Relaxed structures from a DFT study of an adlayer of N(CH3)3 on Al-terminated RuAl(100)

They can include metastable forms and reference structures, such as a clean host or a free molecule. Learned potentials proposed many of the starting structures, and made any amorphous part.

A slab (Al48C3H9NRu36), relaxed in rev-vdW-DF2 with the first 48 atoms held:
97
Lattice="10.7907 0 0 -4.1503 9.9606 0 0 0 27.5" pbc="T T F"
Al 0 0 6
Al 4.15 0.83 6
Al 8.3 1.66 6
Al 1.66 2.49 6
Al 5.81 3.32 6
Al -0.83 4.15 6
Al 3.32 4.98 6
Al 7.471 5.81 6
Al 0.83 6.64 6
Al 4.98 7.471 6
Al -1.66 8.3 6
Al 2.49 9.131 6
Ru 2.075 0.415 7.496
Ru 6.225 1.245 7.496
Ru -0.415 2.075 7.496
Ru 3.735 2.905 7.496
Ru 7.886 3.735 7.496
Ru 1.245 4.565 7.496
Ru 5.395 5.395 7.496
Ru -1.245 6.225 7.496
Ru 2.905 7.056 7.496
Ru 7.055 7.886 7.496
Ru 0.415 8.716 7.496
Ru 4.565 9.546 7.496
Al 0 0 8.993
Al 4.15 0.83 8.993
Al 8.3 1.66 8.993
Al 1.66 2.49 8.993
Al 5.81 3.32 8.993
Al -0.83 4.15 8.993
Al 3.32 4.98 8.993
Al 7.471 5.81 8.993
Al 0.83 6.64 8.993
Al 4.98 7.471 8.993
Al -1.66 8.3 8.993
Al 2.49 9.131 8.993
Ru 2.075 0.415 10.489
Ru 6.225 1.245 10.489
Ru -0.415 2.075 10.489
Ru 3.735 2.905 10.489
Ru 7.886 3.735 10.489
Ru 1.245 4.565 10.489
Ru 5.395 5.395 10.489
Ru -1.245 6.225 10.489
Ru 2.905 7.056 10.489
Ru 7.055 7.886 10.489
Ru 0.415 8.716 10.489
Ru 4.565 9.546 10.489
Al 0 0.002 11.989
Al 4.138 0.828 11.967
Al 8.308 1.655 11.968
Al 1.654 2.482 11.969
Al 5.811 3.319 11.96
Al -0.828 4.138 11.968
Al 3.321 4.98 11.961
Al 7.468 5.824 11.967
Al 0.828 6.641 11.96
Al 4.985 7.478 11.97
Al -1.666 8.304 11.97
Al 2.503 9.134 11.967
Ru 6.218 1.245 13.521
Ru 3.74 2.908 13.522
Ru 7.882 3.744 13.516
Ru 1.246 4.572 13.518
Ru 5.394 5.391 13.523
Ru -1.242 6.219 13.524
Ru 2.901 7.051 13.518
Ru 0.423 8.714 13.516
Ru 2.057 0.409 13.56
Ru -0.412 2.056 13.567
Ru 7.053 7.904 13.553
Ru 4.584 9.549 13.559
Al 4.142 0.826 14.781
Al 8.283 1.673 14.764
Al 1.67 2.507 14.765
Al 5.813 3.319 14.79
Al -0.828 4.141 14.785
Al 3.32 4.98 14.791
Al 7.468 5.82 14.78
Al 0.829 6.642 14.791
Al 4.971 7.461 14.777
Al -1.645 8.294 14.777
Al 2.499 9.13 14.781
Al 6.64 9.959 14.976
N -0.009 0.029 17.235
H 2.014 0.641 17.373
H 9.274 1.505 17.392
H 0.816 1.971 17.396
H 6.133 7.936 17.423
H -2.912 8.284 17.423
H 4.529 9.777 17.372
C 9.468 0.481 17.747
C 1.03 0.95 17.748
C 6.9 8.638 17.777
H 9.467 0.478 18.852
H 1.032 0.946 18.854
H 6.895 8.664 18.883

A slab (Al48C3H9NRu36), relaxed in rev-vdW-DF2 with the first 48 atoms held:
97
Lattice="10.7907 0 0 -4.1503 9.9606 0 0 0 27.5" pbc="T T F"
Al 0 0 6
Al 4.15 0.83 6
Al 8.3 1.66 6
Al 1.66 2.49 6
Al 5.81 3.32 6
Al -0.83 4.15 6
Al 3.32 4.98 6
Al 7.471 5.81 6
Al 0.83 6.64 6
Al 4.98 7.471 6
Al -1.66 8.3 6
Al 2.49 9.131 6
Ru 2.075 0.415 7.496
Ru 6.225 1.245 7.496
Ru -0.415 2.075 7.496
Ru 3.735 2.905 7.496
Ru 7.886 3.735 7.496
Ru 1.245 4.565 7.496
Ru 5.395 5.395 7.496
Ru -1.245 6.225 7.496
Ru 2.905 7.056 7.496
Ru 7.055 7.886 7.496
Ru 0.415 8.716 7.496
Ru 4.565 9.546 7.496
Al 0 0 8.993
Al 4.15 0.83 8.993
Al 8.3 1.66 8.993
Al 1.66 2.49 8.993
Al 5.81 3.32 8.993
Al -0.83 4.15 8.993
Al 3.32 4.98 8.993
Al 7.471 5.81 8.993
Al 0.83 6.64 8.993
Al 4.98 7.471 8.993
Al -1.66 8.3 8.993
Al 2.49 9.131 8.993
Ru 2.075 0.415 10.489
Ru 6.225 1.245 10.489
Ru -0.415 2.075 10.489
Ru 3.735 2.905 10.489
Ru 7.886 3.735 10.489
Ru 1.245 4.565 10.489
Ru 5.395 5.395 10.489
Ru -1.245 6.225 10.489
Ru 2.905 7.056 10.489
Ru 7.055 7.886 10.489
Ru 0.415 8.716 10.489
Ru 4.565 9.546 10.489
Al 0.012 0.002 11.968
Al 4.149 0.829 11.988
Al 8.287 1.657 11.967
Al 1.667 2.486 11.969
Al 5.806 3.313 11.97
Al -0.828 4.15 11.96
Al 3.322 4.967 11.967
Al 7.47 5.81 11.961
Al 0.827 6.653 11.968
Al 4.98 7.472 11.96
Al -1.654 8.309 11.969
Al 2.483 9.136 11.969
Ru -0.424 2.077 13.515
Ru 7.889 3.739 13.52
Ru 1.242 4.572 13.524
Ru 5.397 5.4 13.521
Ru -1.246 6.219 13.519
Ru 2.909 7.048 13.515
Ru 7.05 7.883 13.52
Ru 4.572 9.546 13.523
Ru 2.093 0.421 13.563
Ru 6.207 1.242 13.555
Ru 3.739 2.887 13.553
Ru 0.413 8.735 13.565
Al 0.009 0.004 14.783
Al 8.291 1.66 14.78
Al 1.644 2.498 14.772
Al 5.818 3.33 14.779
Al -0.829 4.148 14.791
Al 3.323 4.971 14.78
Al 7.471 5.811 14.791
Al 0.83 6.65 14.784
Al 4.978 7.471 14.791
Al -1.672 8.283 14.762
Al 2.505 9.118 14.769
Al 4.15 0.832 14.975
N 4.138 0.805 17.232
H 6.159 1.426 17.382
H 2.562 2.208 17.426
H 4.195 2.92 17.393
H -0.45 8.701 17.375
H 1.758 9.619 17.416
H -1.881 9.781 17.369
C -0.853 9.657 17.739
C 5.51 0.625 17.759
C 3.599 2.077 17.767
H -0.856 9.654 18.845
H 5.499 0.636 18.864
H 3.618 2.063 18.872

A slab (Al48C6H18N2Ru36), relaxed in rev-vdW-DF2 with the first 48 atoms held:
110
Lattice="10.7907 0 0 -4.1503 9.9606 0 0 0 27.5" pbc="T T F"
Al 0 0 6
Al 4.15 0.83 6
Al 8.3 1.66 6
Al 1.66 2.49 6
Al 5.81 3.32 6
Al -0.83 4.15 6
Al 3.32 4.98 6
Al 7.471 5.81 6
Al 0.83 6.64 6
Al 4.98 7.471 6
Al -1.66 8.3 6
Al 2.49 9.131 6
Ru 2.075 0.415 7.496
Ru 6.225 1.245 7.496
Ru -0.415 2.075 7.496
Ru 3.735 2.905 7.496
Ru 7.886 3.735 7.496
Ru 1.245 4.565 7.496
Ru 5.395 5.395 7.496
Ru -1.245 6.225 7.496
Ru 2.905 7.056 7.496
Ru 7.055 7.886 7.496
Ru 0.415 8.716 7.496
Ru 4.565 9.546 7.496
Al 0 0 8.993
Al 4.15 0.83 8.993
Al 8.3 1.66 8.993
Al 1.66 2.49 8.993
Al 5.81 3.32 8.993
Al -0.83 4.15 8.993
Al 3.32 4.98 8.993
Al 7.471 5.81 8.993
Al 0.83 6.64 8.993
Al 4.98 7.471 8.993
Al -1.66 8.3 8.993
Al 2.49 9.131 8.993
Ru 2.075 0.415 10.489
Ru 6.225 1.245 10.489
Ru -0.415 2.075 10.489
Ru 3.735 2.905 10.489
Ru 7.886 3.735 10.489
Ru 1.245 4.565 10.489
Ru 5.395 5.395 10.489
Ru -1.245 6.225 10.489
Ru 2.905 7.056 10.489
Ru 7.055 7.886 10.489
Ru 0.415 8.716 10.489
Ru 4.565 9.546 10.489
Al 4.155 0.827 11.962
Al 8.294 1.662 11.968
Al 1.66 2.49 11.952
Al 5.817 3.318 11.968
Al -0.835 4.154 11.962
Al 3.333 4.999 11.97
Al 7.467 5.813 11.98
Al 0.826 6.646 11.968
Al 4.98 7.471 11.972
Al -1.657 8.295 11.968
Al 2.493 9.128 11.98
Al 6.628 9.942 11.971
Ru 2.066 0.422 13.504
Ru 6.223 1.226 13.538
Ru -0.405 2.07 13.505
Ru 3.725 2.91 13.505
Ru 7.888 3.754 13.537
Ru 1.254 4.558 13.504
Ru -1.262 6.216 13.539
Ru 0.432 8.725 13.538
Ru 5.419 5.392 13.555
Ru 2.893 7.076 13.558
Ru 7.067 7.865 13.559
Ru 4.542 9.549 13.556
Al 4.133 0.841 14.772
Al 8.309 1.681 14.759
Al 1.66 2.49 14.792
Al 5.802 3.299 14.76
Al -0.813 4.14 14.772
Al 3.327 4.99 14.783
Al 0.813 6.623 14.758
Al 4.98 7.47 14.751
Al -1.643 8.318 14.758
Al 6.634 9.951 14.783
Al 7.486 5.798 14.954
Al 2.474 9.141 14.954
N 7.542 5.762 17.253
N 2.418 9.175 17.252
H 7.551 1.078 17.424
H 5.772 1.173 17.359
H 8.381 3.821 17.361
H 6.6 3.877 17.424
H -1.143 5.931 17.355
H 5.452 5.978 17.408
H 3.542 7.403 17.412
H -2.028 7.479 17.424
H 1.16 7.486 17.424
H 6.383 7.51 17.417
H 4.501 8.918 17.411
H 0.307 9.052 17.355
C 6.619 0.6 17.761
C 7.521 4.376 17.762
C -2.033 6.431 17.76
C 6.361 6.473 17.779
C 3.582 8.439 17.778
C 1.188 8.534 17.759
H 6.587 0.603 18.868
H 7.553 4.374 18.869
H -2.014 6.403 18.866
H 6.364 6.466 18.886
H 3.577 8.441 18.885
H 1.17 8.562 18.866

A slab (Al48C6H18N2Ru36), relaxed in rev-vdW-DF2 with the first 48 atoms held:
110
Lattice="10.7907 0 0 -4.1503 9.9606 0 0 0 27.5" pbc="T T F"
Al 0 0 6
Al 4.15 0.83 6
Al 8.3 1.66 6
Al 1.66 2.49 6
Al 5.81 3.32 6
Al -0.83 4.15 6
Al 3.32 4.98 6
Al 7.471 5.81 6
Al 0.83 6.64 6
Al 4.98 7.471 6
Al -1.66 8.3 6
Al 2.49 9.131 6
Ru 2.075 0.415 7.496
Ru 6.225 1.245 7.496
Ru -0.415 2.075 7.496
Ru 3.735 2.905 7.496
Ru 7.886 3.735 7.496
Ru 1.245 4.565 7.496
Ru 5.395 5.395 7.496
Ru -1.245 6.225 7.496
Ru 2.905 7.056 7.496
Ru 7.055 7.886 7.496
Ru 0.415 8.716 7.496
Ru 4.565 9.546 7.496
Al 0 0 8.993
Al 4.15 0.83 8.993
Al 8.3 1.66 8.993
Al 1.66 2.49 8.993
Al 5.81 3.32 8.993
Al -0.83 4.15 8.993
Al 3.32 4.98 8.993
Al 7.471 5.81 8.993
Al 0.83 6.64 8.993
Al 4.98 7.471 8.993
Al -1.66 8.3 8.993
Al 2.49 9.131 8.993
Ru 2.075 0.415 10.489
Ru 6.225 1.245 10.489
Ru -0.415 2.075 10.489
Ru 3.735 2.905 10.489
Ru 7.886 3.735 10.489
Ru 1.245 4.565 10.489
Ru 5.395 5.395 10.489
Ru -1.245 6.225 10.489
Ru 2.905 7.056 10.489
Ru 7.055 7.886 10.489
Ru 0.415 8.716 10.489
Ru 4.565 9.546 10.489
Al 4.143 0.834 11.968
Al 8.298 1.661 11.953
Al 1.668 2.487 11.97
Al 5.807 3.322 11.963
Al -0.818 4.167 11.968
Al 3.316 4.983 11.979
Al 7.464 5.816 11.969
Al 0.832 6.639 11.971
Al 4.986 7.464 11.969
Al -1.661 8.301 11.98
Al 2.479 9.114 11.969
Al -4.142 9.955 11.961
Ru 6.234 1.24 13.512
Ru -0.423 2.08 13.501
Ru 3.737 2.928 13.535
Ru 7.894 3.73 13.509
Ru 5.375 5.384 13.538
Ru -1.255 6.243 13.542
Ru 0.394 8.719 13.541
Ru 4.558 9.551 13.503
Ru 2.076 0.395 13.554
Ru 1.268 4.562 13.555
Ru 2.916 7.035 13.556
Ru 7.075 7.892 13.552
Al 10.768 0.015 14.757
Al 4.156 0.856 14.757
Al 8.302 1.66 14.791
Al 1.653 2.471 14.768
Al 5.826 3.312 14.778
Al -0.822 4.159 14.776
Al 7.45 5.795 14.762
Al 0.823 6.647 14.754
Al 4.997 7.485 14.76
Al 2.484 9.118 14.777
Al 3.326 4.975 14.956
Al -1.662 8.301 14.954
N -1.7 8.331 17.248
N 3.337 4.974 17.257
H 1.25 0.105 17.378
H 3.633 0.113 17.425
H 2.512 3.034 17.43
H 4.292 3.088 17.392
H 1.234 5.069 17.395
H 5.429 5.269 17.374
H -2.619 6.435 17.436
H -0.845 6.398 17.381
H 2.071 6.654 17.402
H 4.451 6.763 17.427
H 6.99 8.52 17.369
H 0.403 8.553 17.372
C -2.902 9.029 17.748
C 3.394 3.592 17.778
C 2.111 5.617 17.769
C 4.507 5.718 17.77
C -1.708 6.95 17.775
C -0.505 9.028 17.767
H 3.412 3.6 18.885
H 2.106 5.619 18.876
H 4.52 5.699 18.877
H -1.684 6.96 18.881
H -2.915 9.034 18.855
H -0.497 9.008 18.874

A slab (Al48C6H18N2Ru36), relaxed in rev-vdW-DF2 with the first 48 atoms held:
110
Lattice="10.7907 0 0 -4.1503 9.9606 0 0 0 27.5" pbc="T T F"
Al 0 0 6
Al 4.15 0.83 6
Al 8.3 1.66 6
Al 1.66 2.49 6
Al 5.81 3.32 6
Al -0.83 4.15 6
Al 3.32 4.98 6
Al 7.471 5.81 6
Al 0.83 6.64 6
Al 4.98 7.471 6
Al -1.66 8.3 6
Al 2.49 9.131 6
Ru 2.075 0.415 7.496
Ru 6.225 1.245 7.496
Ru -0.415 2.075 7.496
Ru 3.735 2.905 7.496
Ru 7.886 3.735 7.496
Ru 1.245 4.565 7.496
Ru 5.395 5.395 7.496
Ru -1.245 6.225 7.496
Ru 2.905 7.056 7.496
Ru 7.055 7.886 7.496
Ru 0.415 8.716 7.496
Ru 4.565 9.546 7.496
Al 0 0 8.993
Al 4.15 0.83 8.993
Al 8.3 1.66 8.993
Al 1.66 2.49 8.993
Al 5.81 3.32 8.993
Al -0.83 4.15 8.993
Al 3.32 4.98 8.993
Al 7.471 5.81 8.993
Al 0.83 6.64 8.993
Al 4.98 7.471 8.993
Al -1.66 8.3 8.993
Al 2.49 9.131 8.993
Ru 2.075 0.415 10.489
Ru 6.225 1.245 10.489
Ru -0.415 2.075 10.489
Ru 3.735 2.905 10.489
Ru 7.886 3.735 10.489
Ru 1.245 4.565 10.489
Ru 5.395 5.395 10.489
Ru -1.245 6.225 10.489
Ru 2.905 7.056 10.489
Ru 7.055 7.886 10.489
Ru 0.415 8.716 10.489
Ru 4.565 9.546 10.489
Al 4.154 0.828 11.963
Al 8.293 1.663 11.969
Al 1.662 2.489 11.953
Al 5.818 3.317 11.969
Al -0.839 4.156 11.961
Al 3.331 4.997 11.968
Al 7.471 5.81 11.98
Al 0.824 6.646 11.97
Al 4.978 7.472 11.971
Al -1.654 8.295 11.968
Al 2.495 9.128 11.979
Al 6.629 9.944 11.969
Ru 2.067 0.42 13.511
Ru 6.223 1.222 13.537
Ru -0.407 2.07 13.502
Ru 3.727 2.91 13.509
Ru 1.253 4.559 13.502
Ru 5.415 5.393 13.542
Ru 7.066 7.868 13.541
Ru 0.435 8.726 13.536
Ru 7.884 3.755 13.553
Ru -1.264 6.218 13.554
Ru 2.894 7.075 13.555
Ru 4.542 9.548 13.557
Al 4.136 0.841 14.778
Al 8.307 1.68 14.763
Al 1.659 2.491 14.791
Al 5.804 3.295 14.76
Al -0.808 4.135 14.757
Al 3.325 4.992 14.776
Al 0.814 6.627 14.765
Al 4.989 7.465 14.754
Al -1.639 8.315 14.758
Al 6.631 9.95 14.777
Al 7.472 5.809 14.954
Al 2.482 9.134 14.956
N 7.513 5.784 17.248
N 2.473 9.139 17.256
H 7.733 0.97 17.43
H 5.961 1.184 17.382
H 8.57 3.959 17.372
H 6.186 4.147 17.434
H -1.199 5.426 17.375
H 5.399 5.739 17.378
H 3.485 7.294 17.391
H 1.105 7.536 17.433
H -2.199 7.593 17.43
H 6.825 7.783 17.371
H 4.539 8.744 17.402
H 0.36 9.156 17.378
C 8.654 4.989 17.747
C 6.773 0.555 17.773
C 6.265 5.191 17.772
C 7.638 7.161 17.769
C 3.591 8.322 17.767
C 1.208 8.579 17.773
H 6.752 0.553 18.88
H 8.664 4.982 18.854
H 6.263 5.216 18.879
H 7.611 7.159 18.875
H 3.593 8.315 18.875
H 1.201 8.604 18.88

A slab (Al48C6H18N2Ru36), relaxed in rev-vdW-DF2 with the first 48 atoms held:
110
Lattice="10.7907 0 0 -4.1503 9.9606 0 0 0 27.5" pbc="T T F"
Al 0 0 6
Al 4.15 0.83 6
Al 8.3 1.66 6
Al 1.66 2.49 6
Al 5.81 3.32 6
Al -0.83 4.15 6
Al 3.32 4.98 6
Al 7.471 5.81 6
Al 0.83 6.64 6
Al 4.98 7.471 6
Al -1.66 8.3 6
Al 2.49 9.131 6
Ru 2.075 0.415 7.496
Ru 6.225 1.245 7.496
Ru -0.415 2.075 7.496
Ru 3.735 2.905 7.496
Ru 7.886 3.735 7.496
Ru 1.245 4.565 7.496
Ru 5.395 5.395 7.496
Ru -1.245 6.225 7.496
Ru 2.905 7.056 7.496
Ru 7.055 7.886 7.496
Ru 0.415 8.716 7.496
Ru 4.565 9.546 7.496
Al 0 0 8.993
Al 4.15 0.83 8.993
Al 8.3 1.66 8.993
Al 1.66 2.49 8.993
Al 5.81 3.32 8.993
Al -0.83 4.15 8.993
Al 3.32 4.98 8.993
Al 7.471 5.81 8.993
Al 0.83 6.64 8.993
Al 4.98 7.471 8.993
Al -1.66 8.3 8.993
Al 2.49 9.131 8.993
Ru 2.075 0.415 10.489
Ru 6.225 1.245 10.489
Ru -0.415 2.075 10.489
Ru 3.735 2.905 10.489
Ru 7.886 3.735 10.489
Ru 1.245 4.565 10.489
Ru 5.395 5.395 10.489
Ru -1.245 6.225 10.489
Ru 2.905 7.056 10.489
Ru 7.055 7.886 10.489
Ru 0.415 8.716 10.489
Ru 4.565 9.546 10.489
Al 4.143 0.834 11.969
Al 8.299 1.661 11.953
Al 1.668 2.487 11.97
Al 5.807 3.322 11.963
Al -0.818 4.167 11.968
Al 3.316 4.983 11.979
Al 7.464 5.816 11.969
Al 0.832 6.639 11.971
Al 4.986 7.465 11.969
Al -1.661 8.301 11.98
Al 2.479 9.114 11.969
Al -4.142 9.955 11.961
Ru 6.233 1.24 13.512
Ru -0.423 2.08 13.502
Ru 3.737 2.928 13.536
Ru 7.894 3.73 13.51
Ru 5.375 5.384 13.537
Ru -1.255 6.243 13.542
Ru 0.394 8.718 13.541
Ru 4.557 9.551 13.502
Ru 2.076 0.395 13.554
Ru 1.268 4.562 13.555
Ru 2.916 7.035 13.556
Ru 7.075 7.892 13.553
Al 10.768 0.015 14.757
Al 4.156 0.855 14.759
Al 8.302 1.659 14.791
Al 1.654 2.471 14.766
Al 5.826 3.311 14.778
Al -0.821 4.16 14.776
Al 7.45 5.795 14.76
Al 0.822 6.646 14.753
Al 4.997 7.485 14.762
Al 2.484 9.118 14.777
Al 3.327 4.976 14.956
Al -1.661 8.301 14.954
N -1.701 8.326 17.247
N 3.337 4.976 17.256
H 3.72 0.046 17.431
H 1.334 0.157 17.374
H 4.188 3.042 17.388
H 2.406 3.085 17.433
H 1.242 5.177 17.394
H 5.441 5.161 17.374
H -0.949 6.351 17.377
H 8.071 6.482 17.431
H 2.158 6.719 17.395
H 4.543 6.703 17.428
H 0.41 8.44 17.374
H 7 8.618 17.372
C -2.868 9.084 17.747
C 3.32 3.593 17.776
C 2.145 5.683 17.766
C 4.543 5.657 17.77
C -1.782 6.947 17.771
C -0.473 8.96 17.77
H 3.34 3.6 18.883
H 4.554 5.636 18.877
H 2.141 5.687 18.873
H -1.758 6.952 18.878
H -0.467 8.935 18.877
H -2.879 9.09 18.854

A slab (Al48C9H27N3Ru36), relaxed in rev-vdW-DF2 with the first 48 atoms held:
123
Lattice="10.7907 0 0 -4.1503 9.9606 0 0 0 27.5" pbc="T T F"
Al 0 0 6
Al 4.15 0.83 6
Al 8.3 1.66 6
Al 1.66 2.49 6
Al 5.81 3.32 6
Al -0.83 4.15 6
Al 3.32 4.98 6
Al 7.471 5.81 6
Al 0.83 6.64 6
Al 4.98 7.471 6
Al -1.66 8.3 6
Al 2.49 9.131 6
Ru 2.075 0.415 7.496
Ru 6.225 1.245 7.496
Ru -0.415 2.075 7.496
Ru 3.735 2.905 7.496
Ru 7.886 3.735 7.496
Ru 1.245 4.565 7.496
Ru 5.395 5.395 7.496
Ru -1.245 6.225 7.496
Ru 2.905 7.056 7.496
Ru 7.055 7.886 7.496
Ru 0.415 8.716 7.496
Ru 4.565 9.546 7.496
Al 0 0 8.993
Al 4.15 0.83 8.993
Al 8.3 1.66 8.993
Al 1.66 2.49 8.993
Al 5.81 3.32 8.993
Al -0.83 4.15 8.993
Al 3.32 4.98 8.993
Al 7.471 5.81 8.993
Al 0.83 6.64 8.993
Al 4.98 7.471 8.993
Al -1.66 8.3 8.993
Al 2.49 9.131 8.993
Ru 2.075 0.415 10.489
Ru 6.225 1.245 10.489
Ru -0.415 2.075 10.489
Ru 3.735 2.905 10.489
Ru 7.886 3.735 10.489
Ru 1.245 4.565 10.489
Ru 5.395 5.395 10.489
Ru -1.245 6.225 10.489
Ru 2.905 7.056 10.489
Ru 7.055 7.886 10.489
Ru 0.415 8.716 10.489
Ru 4.565 9.546 10.489
Al -0.001 0.001 11.966
Al 4.152 0.838 11.969
Al 8.303 1.659 11.972
Al 1.655 2.48 11.971
Al 5.809 3.322 11.964
Al -0.825 4.155 11.968
Al 3.321 4.978 11.969
Al 7.463 5.804 11.97
Al 0.83 6.641 11.964
Al 4.988 7.48 11.973
Al -1.66 8.302 11.97
Al 2.488 9.124 11.967
Ru 2.085 0.388 13.543
Ru 6.246 1.244 13.524
Ru -0.441 2.077 13.543
Ru 3.724 2.932 13.54
Ru 7.892 3.718 13.528
Ru 1.27 4.566 13.529
Ru 5.368 5.396 13.538
Ru -1.254 6.245 13.523
Ru 2.916 7.032 13.519
Ru 7.082 7.886 13.537
Ru 0.394 8.715 13.532
Ru 4.556 9.567 13.549
Al 0.002 0 14.746
Al 5.814 3.314 14.747
Al 2.475 9.101 14.749
Al 4.165 0.86 14.754
Al 1.644 2.463 14.759
Al -0.813 4.176 14.755
Al 7.452 5.792 14.761
Al 0.832 6.639 14.759
Al 4.997 7.489 14.772
Al 8.288 1.669 14.939
Al 3.314 4.988 14.943
Al -1.646 8.288 14.941
H 6.148 1.442 17.341
N 8.247 1.685 17.269
N 3.297 4.982 17.281
N -1.586 8.264 17.274
H 0.496 8.615 17.343
H 3.632 0.117 17.435
H -0.451 1.521 17.413
H 2.326 3.113 17.438
H 4.683 3.403 17.422
H 7.376 3.61 17.352
H 9.149 3.585 17.443
H 1.236 4.523 17.369
H 5.399 5.043 17.416
H -2.367 6.309 17.437
H -0.593 6.399 17.368
H 2.201 6.785 17.405
H 3.967 6.981 17.445
H 7.104 8.32 17.419
H -2.874 9.915 17.438
H 2.935 9.892 17.435
H 5.3 9.928 17.421
C 7.05 0.981 17.767
C 9.445 1.004 17.789
C 8.234 3.07 17.774
C 2.185 4.151 17.781
C 4.565 4.433 17.793
C 3.134 6.354 17.798
C -1.492 6.882 17.779
C -2.818 8.877 17.799
C -0.428 9.032 17.769
H 7.013 1.014 18.874
H 9.447 1.005 18.898
H 8.185 3.079 18.881
H 2.154 4.168 18.889
H 4.571 4.428 18.901
H 3.113 6.351 18.906
H -1.454 6.877 18.887
H -2.82 8.869 18.907
H -0.387 9.004 18.876

A slab (Al48C9H27N3Ru36), relaxed in rev-vdW-DF2 with the first 48 atoms held:
123
Lattice="10.7907 0 0 -4.1503 9.9606 0 0 0 27.5" pbc="T T F"
Al 0 0 6
Al 4.15 0.83 6
Al 8.3 1.66 6
Al 1.66 2.49 6
Al 5.81 3.32 6
Al -0.83 4.15 6
Al 3.32 4.98 6
Al 7.471 5.81 6
Al 0.83 6.64 6
Al 4.98 7.471 6
Al -1.66 8.3 6
Al 2.49 9.131 6
Ru 2.075 0.415 7.496
Ru 6.225 1.245 7.496
Ru -0.415 2.075 7.496
Ru 3.735 2.905 7.496
Ru 7.886 3.735 7.496
Ru 1.245 4.565 7.496
Ru 5.395 5.395 7.496
Ru -1.245 6.225 7.496
Ru 2.905 7.056 7.496
Ru 7.055 7.886 7.496
Ru 0.415 8.716 7.496
Ru 4.565 9.546 7.496
Al 0 0 8.993
Al 4.15 0.83 8.993
Al 8.3 1.66 8.993
Al 1.66 2.49 8.993
Al 5.81 3.32 8.993
Al -0.83 4.15 8.993
Al 3.32 4.98 8.993
Al 7.471 5.81 8.993
Al 0.83 6.64 8.993
Al 4.98 7.471 8.993
Al -1.66 8.3 8.993
Al 2.49 9.131 8.993
Ru 2.075 0.415 10.489
Ru 6.225 1.245 10.489
Ru -0.415 2.075 10.489
Ru 3.735 2.905 10.489
Ru 7.886 3.735 10.489
Ru 1.245 4.565 10.489
Ru 5.395 5.395 10.489
Ru -1.245 6.225 10.489
Ru 2.905 7.056 10.489
Ru 7.055 7.886 10.489
Ru 0.415 8.716 10.489
Ru 4.565 9.546 10.489
Al 10.787 0.003 11.964
Al 4.155 0.837 11.97
Al 8.305 1.658 11.971
Al 1.655 2.483 11.97
Al 5.806 3.323 11.964
Al -0.825 4.157 11.97
Al 3.324 4.978 11.971
Al 7.465 5.803 11.969
Al 0.826 6.643 11.964
Al 4.985 7.478 11.97
Al -1.656 8.298 11.971
Al 2.485 9.123 11.969
Ru 2.083 0.393 13.522
Ru 6.249 1.246 13.522
Ru -0.44 2.076 13.546
Ru 3.724 2.927 13.546
Ru 7.894 3.713 13.522
Ru 1.269 4.566 13.522
Ru 5.37 5.396 13.545
Ru -1.256 6.248 13.545
Ru 2.913 7.033 13.522
Ru 7.079 7.886 13.522
Ru 0.39 8.717 13.546
Ru 4.554 9.568 13.545
Al 5.819 3.313 14.749
Al 0.839 6.634 14.749
Al -4.141 9.954 14.749
Al 4.167 0.854 14.759
Al 1.645 2.465 14.757
Al -0.813 4.175 14.759
Al 7.455 5.785 14.757
Al 4.997 7.494 14.759
Al 2.475 9.106 14.758
Al 8.295 1.663 14.94
Al 3.315 4.984 14.94
Al -1.665 8.304 14.94
N 8.301 1.657 17.277
N 3.322 4.979 17.277
N -1.66 8.296 17.277
H 1.733 0.307 17.374
H -0.409 1.361 17.41
H 6.191 1.551 17.371
H 4.442 3.201 17.411
H 2.067 3.29 17.449
H 7.558 3.634 17.374
H 5.407 4.708 17.406
H 1.213 4.848 17.371
H -0.547 6.512 17.406
H 7.867 6.614 17.447
H 2.555 6.948 17.372
H 0.423 8.016 17.41
H 7.021 8.175 17.37
H 5.25 9.825 17.406
H 2.875 9.944 17.447
H 3.504 0.18 17.453
H 9.328 3.494 17.452
H 4.327 6.829 17.451
C 9.457 0.897 17.784
C 7.065 1.03 17.785
C 8.383 3.038 17.788
C 4.488 4.235 17.785
C 2.094 4.338 17.785
C 3.387 6.362 17.787
C -0.498 7.545 17.784
C -2.891 7.661 17.784
C -1.588 9.678 17.788
H 9.466 0.888 18.893
H 7.041 1.06 18.892
H 8.344 3.046 18.895
H 4.499 4.231 18.893
H 2.07 4.368 18.893
H 3.347 6.371 18.894
H -0.489 7.537 18.893
H -2.916 7.691 18.892
H -1.628 9.686 18.896
